Relaxed structures: Zn0.75Mg0.25S0.5625Te0.4375/ZnS0.1875Se0.8125 on GaAs(001)

Each layer is strained to the substrate's lattice, and an alloy is one quasirandom cell.

Bulk Zn0.75Mg0.25S0.5625Te0.4375, strained in its (001) plane (4 Mg, 9 S, 7 Te and 12 Zn atoms), relaxed in r2SCAN+rVV10:
32
Lattice="7.9917 0 0 0 7.9917 0 0 0 11.7324" pbc="T T T"
Zn 0.154 7.785 0.728
Zn 3.839 7.837 0.737
Zn 0.016 4.172 0.888
Mg 4.049 4.221 0.982
S 1.923 4.134 2.217
S 1.976 7.835 2.175
Te 6.027 7.93 2.226
S 6.139 4.066 2.299
Mg 1.771 1.994 3.385
Zn 6.192 2.149 3.644
Zn 1.944 5.984 3.632
Zn 6.077 5.852 3.799
S 3.957 5.888 4.882
Te 3.976 2.066 4.959
S 0.022 2.038 5.124
S 0.069 5.954 5.086
Mg 4.019 7.771 6.346
Zn 0.025 7.972 6.354
Zn 0.1 4.023 6.494
Mg 3.757 4.194 6.61
S 1.863 4.106 8.099
Te 6.028 4.054 8.087
Te 1.968 7.942 8.082
Te 6.068 7.89 8.08
Zn 1.97 2.191 9.388
Zn 6.011 1.967 9.567
Zn 1.948 5.871 9.69
Zn 6.026 5.973 9.841
S 3.954 5.99 11.026
Te 0.056 2.028 11.128
Te 3.938 2.03 11.075
S 0.037 5.925 11.088

A superlattice of the two layers (6 Mg, 20 S, 19 Se, 9 Te and 42 Zn atoms), relaxed in r2SCAN:
96
Lattice="7.9917 0 0 0 7.9917 0 0 0 34.1733" pbc="T T T"
Zn 0.129 0.01 0.668
Zn 0.025 3.976 0.767
Zn 3.88 7.97 0.812
Mg 4.018 3.99 0.957
S 1.949 7.895 2.145
S 1.89 4.047 2.177
S 6.145 4.012 2.233
Te 6.063 0.01 2.253
Mg 1.75 1.971 3.453
Zn 1.917 5.967 3.546
Zn 6.197 2.191 3.699
Zn 6.081 5.841 3.716
S 3.947 5.904 4.824
Te 3.972 2.091 4.994
S 0.062 5.948 5.053
S 0.015 2.052 5.177
Mg 4.024 7.77 6.331
Zn 0.02 7.958 6.366
Zn 0.101 4.048 6.526
Mg 3.757 4.241 6.602
S 1.876 4.114 8.115
Te 6.018 4.067 8.111
Te 1.973 7.94 8.091
Te 6.059 7.89 8.101
Zn 1.966 2.195 9.415
Zn 6.017 1.973 9.598
Zn 1.944 5.875 9.717
Zn 6.023 5.976 9.882
Te 3.934 2.034 11.104
S 0.039 5.922 11.139
S 3.944 5.977 11.065
Te 0.057 2.046 11.184
Zn 0.162 7.787 12.513
Zn 3.818 7.834 12.494
Zn 0.006 4.188 12.719
Mg 4.027 4.215 12.772
S 1.986 7.825 13.971
Te 6 7.931 13.973
S 1.932 4.147 14.055
S 6.097 4.099 14.126
Mg 1.782 1.975 15.178
Zn 6.139 2.131 15.406
Zn 1.987 5.998 15.498
Zn 6.014 5.924 15.626
Te 3.97 2.022 16.792
S 7.982 2.014 16.839
S 0.042 6.009 16.861
S 3.964 5.996 16.858
Zn 0.018 4.013 18.133
Zn 0.04 0.014 18.153
Zn 3.972 4.133 18.275
Zn 3.926 7.88 18.273
Se 1.952 4.008 19.631
Se 6.031 4.014 19.613
S 1.951 7.989 19.574
Se 6.02 7.982 19.581
Zn 1.962 6.076 20.945
Zn 1.935 1.925 20.958
Zn 6.066 1.98 21.016
Zn 6.029 6.016 21.021
Se 3.981 1.971 22.341
S 0.025 1.97 22.364
Se 0.026 6.016 22.424
Se 3.973 6.018 22.36
Zn 0.024 3.914 23.71
Zn 3.988 3.985 23.733
Zn 3.936 0.007 23.807
Zn 0.073 0.074 23.779
Se 6.008 0.006 25.138
Se 6.007 3.98 25.142
S 2 0.005 25.15
Se 2.001 3.976 25.154
Zn 2.016 1.925 26.511
Zn 2.005 6.05 26.499
Zn 6.007 1.979 26.568
Zn 6.014 6.003 26.556
Se 0.033 1.959 27.955
Se 3.992 1.962 27.956
Se 0.032 6.001 27.959
Se 3.992 6.009 27.964
Zn 0.022 3.976 29.341
Zn 4.011 3.972 29.344
Zn 3.943 0.004 29.429
Zn 0.078 7.977 29.414
S 1.999 0.007 30.782
Se 6.016 0.009 30.775
Se 2.013 3.967 30.752
Se 6.013 3.956 30.772
Zn 2.024 6.028 32.078
Zn 5.983 5.986 32.145
Zn 1.945 1.946 32.156
Zn 6.073 1.97 32.249
Se 0.029 5.967 33.498
Se 3.982 6 33.549
S 0.047 2.006 33.571
Se 3.974 1.964 33.565
